Relaxed crystal structures

Be2TeS (I-42d), relaxed in HSE06:
{"group": "I-42d", "cell": {"a": 5.243, "c": 10.445}, "sites": [["Be", "8d", 0.2964, 0.25, 0.125], ["Te", "4a", 0, 0, 0], ["S", "4b", 0, 0, 0.5]]}

Ga2GeTe (I-42d), relaxed in HSE06:
{"group": "I-42d", "cell": {"a": 5.984, "c": 11.961}, "sites": [["Ga", "8d", 0.2065, 0.25, 0.125], ["Ge", "4a", 0, 0, 0], ["Te", "4b", 0, 0, 0.5]]}

Ga2GeTe (I-42d), relaxed in PBEsol:
{"group": "I-42d", "cell": {"a": 5.94, "c": 11.907}, "sites": [["Ga", "8d", 0.207, 0.25, 0.125], ["Ge", "4a", 0, 0, 0], ["Te", "4b", 0, 0, 0.5]]}

CuGaTe2 (I-42d), relaxed in HSE06:
{"group": "I-42d", "cell": {"a": 6.064, "c": 12.025}, "sites": [["Cu", "4a", 0, 0, 0], ["Ga", "4b", 0, 0, 0.5], ["Te", "8d", 0.2434, 0.25, 0.125]]}

Cd2OTe (I-42d), relaxed in HSE06:
{"group": "I-42d", "cell": {"a": 5.827, "c": 11.22}, "sites": [["Cd", "8d", 0.1583, 0.25, 0.125], ["O", "4a", 0, 0, 0], ["Te", "4b", 0, 0, 0.5]]}

AgAlTe2 (I-42d), relaxed in HSE06:
{"group": "I-42d", "cell": {"a": 6.384, "c": 12.092}, "sites": [["Ag", "4a", 0, 0, 0], ["Al", "4b", 0, 0, 0.5], ["Te", "8d", 0.2739, 0.25, 0.125]]}

Be2TeSe (I-42d), relaxed in HSE06:
{"group": "I-42d", "cell": {"a": 5.391, "c": 10.766}, "sites": [["Be", "8d", 0.2776, 0.25, 0.125], ["Te", "4a", 0, 0, 0], ["Se", "4b", 0, 0, 0.5]]}

Ga2SnTe (I-42d), relaxed in HSE06:
{"group": "I-42d", "cell": {"a": 6.198, "c": 12.52}, "sites": [["Ga", "8d", 0.2316, 0.25, 0.125], ["Sn", "4a", 0, 0, 0], ["Te", "4b", 0, 0, 0.5]]}

CuAlTe2 (I-42d), relaxed in HSE06:
{"group": "I-42d", "cell": {"a": 6.074, "c": 12}, "sites": [["Cu", "4a", 0, 0, 0], ["Al", "4b", 0, 0, 0.5], ["Te", "8d", 0.2465, 0.25, 0.125]]}

CdZnTe2 (I-42d), relaxed in HSE06:
{"group": "I-42d", "cell": {"a": 6.368, "c": 12.62}, "sites": [["Cd", "4a", 0, 0, 0], ["Zn", "4b", 0, 0, 0.5], ["Te", "8d", 0.2725, 0.25, 0.125]]}

LiGaTe2 (I-42d), relaxed in HSE06:
{"group": "I-42d", "cell": {"a": 6.377, "c": 11.821}, "sites": [["Li", "4a", 0, 0, 0], ["Ga", "4b", 0, 0, 0.5], ["Te", "8d", 0.2674, 0.25, 0.125]]}

AgGaTe2 (I-42d), relaxed in HSE06:
{"group": "I-42d", "cell": {"a": 6.376, "c": 12.141}, "sites": [["Ag", "4a", 0, 0, 0], ["Ga", "4b", 0, 0, 0.5], ["Te", "8d", 0.2711, 0.25, 0.125]]}

KGaTe2 (I-42d), relaxed in HSE06:
{"group": "I-42d", "cell": {"a": 7.845, "c": 9.619}, "sites": [["K", "4a", 0, 0, 0], ["Ga", "4b", 0, 0, 0.5], ["Te", "8d", 0.3377, 0.25, 0.125]]}
